Relaxed structures: In0.3125Ga0.6875As0.5625Sb0.4375/In0.125Al0.875As on In0.25Al0.75As(001)

Each layer is strained to the substrate's lattice, and an alloy is one quasirandom cell.

A superlattice of the two layers (Al20As36Ga18In10Sb12), relaxed in r2SCAN:
96
Lattice="8.1614 0 0 0 8.1614 0 0 0 35.5558" pbc="T T T"
Ga 0.15 4.088 0.739
Ga 3.962 4.111 0.745
Ga 3.974 8.136 0.691
Ga 0.131 8.158 0.758
Sb 6.131 4.105 2.152
Sb 6.099 8.141 2.175
As 2.091 0.006 2.252
As 2.063 4.089 2.285
Ga 2.115 2.036 3.713
Ga 2.075 6.142 3.655
Ga 6.106 6.107 3.743
In 6.004 2.062 3.957
Sb 0.021 6.168 5.235
Sb 4.075 6.067 5.328
Sb 0.14 2.005 5.402
As 3.898 2.109 5.436
Ga 3.996 4.023 6.946
In 4.082 0.067 7.05
In 0.098 4.15 7.07
In 8.132 8.103 7.194
Sb 6.006 4.046 8.644
As 2.186 4.162 8.57
As 2.077 8.071 8.67
As 6.065 0.032 8.785
Ga 2.162 6.096 10.045
In 2.058 2.059 10.111
Ga 5.996 6.179 10.175
Ga 6.108 1.983 10.276
Sb 0.057 6.099 11.592
As 4.017 6.135 11.613
As 4.119 2.018 11.695
As 8.132 2.035 11.681
Ga 4.017 4.093 13.005
Ga 0.117 0.071 13.127
Ga 0.094 3.984 13.142
Ga 3.995 8.14 13.058
As 2.11 4.03 14.55
As 2.085 0.042 14.597
Sb 6.082 4.114 14.557
Sb 6.109 8.111 14.565
Ga 2.073 6.102 15.903
Ga 2.146 2.054 16.079
Ga 6.103 6.107 16.167
In 5.948 2.038 16.321
Sb 0.084 6.021 17.571
Sb 0.123 2.123 17.711
Sb 4 6.122 17.662
As 3.884 2.033 17.862
Al 3.994 0.042 19.279
Al 4.004 4.034 19.27
In 0.064 8.107 19.336
Al 0.064 4.119 19.357
As 6.096 4.177 20.603
As 5.999 8.069 20.682
As 2.059 4.093 20.803
As 2.149 8.158 20.887
In 6.106 2.059 22.149
Al 6.08 6.107 22.138
Al 2.051 2.058 22.214
Al 2.067 6.11 22.225
As 4.096 6.11 23.61
As 8.136 6.122 23.551
As 0.078 2.042 23.654
As 3.997 2.049 23.68
Al 0.004 4.102 24.993
Al 4.074 4.093 25.009
Al 0.004 8.142 24.996
Al 4.073 8.148 25.012
As 6.122 0.002 26.391
As 2.047 4.094 26.384
As 6.112 4.081 26.369
As 2.036 8.152 26.406
Al 2.055 2.056 27.779
Al 6.107 2.055 27.772
Al 2.055 6.11 27.777
Al 6.105 6.109 27.767
As 8.156 2.137 29.12
As 0.002 6.028 29.097
As 4.089 2.042 29.207
As 4.077 6.124 29.183
Al 0.006 4.097 30.586
Al 4.082 4.098 30.595
Al 4.082 8.148 30.598
In 0.005 8.152 30.598
As 2.039 4.083 31.991
As 6.131 4.183 31.971
As 2.143 0.005 32.084
As 6.026 8.067 32.072
Al 2.062 2.063 33.417
Al 2.047 6.106 33.413
In 6.115 2.071 33.515
Al 6.121 6.099 33.512
As 4.03 6.097 34.846
As 0.152 2.04 34.929
As 3.943 2.067 34.948
As 0.06 6.125 34.865
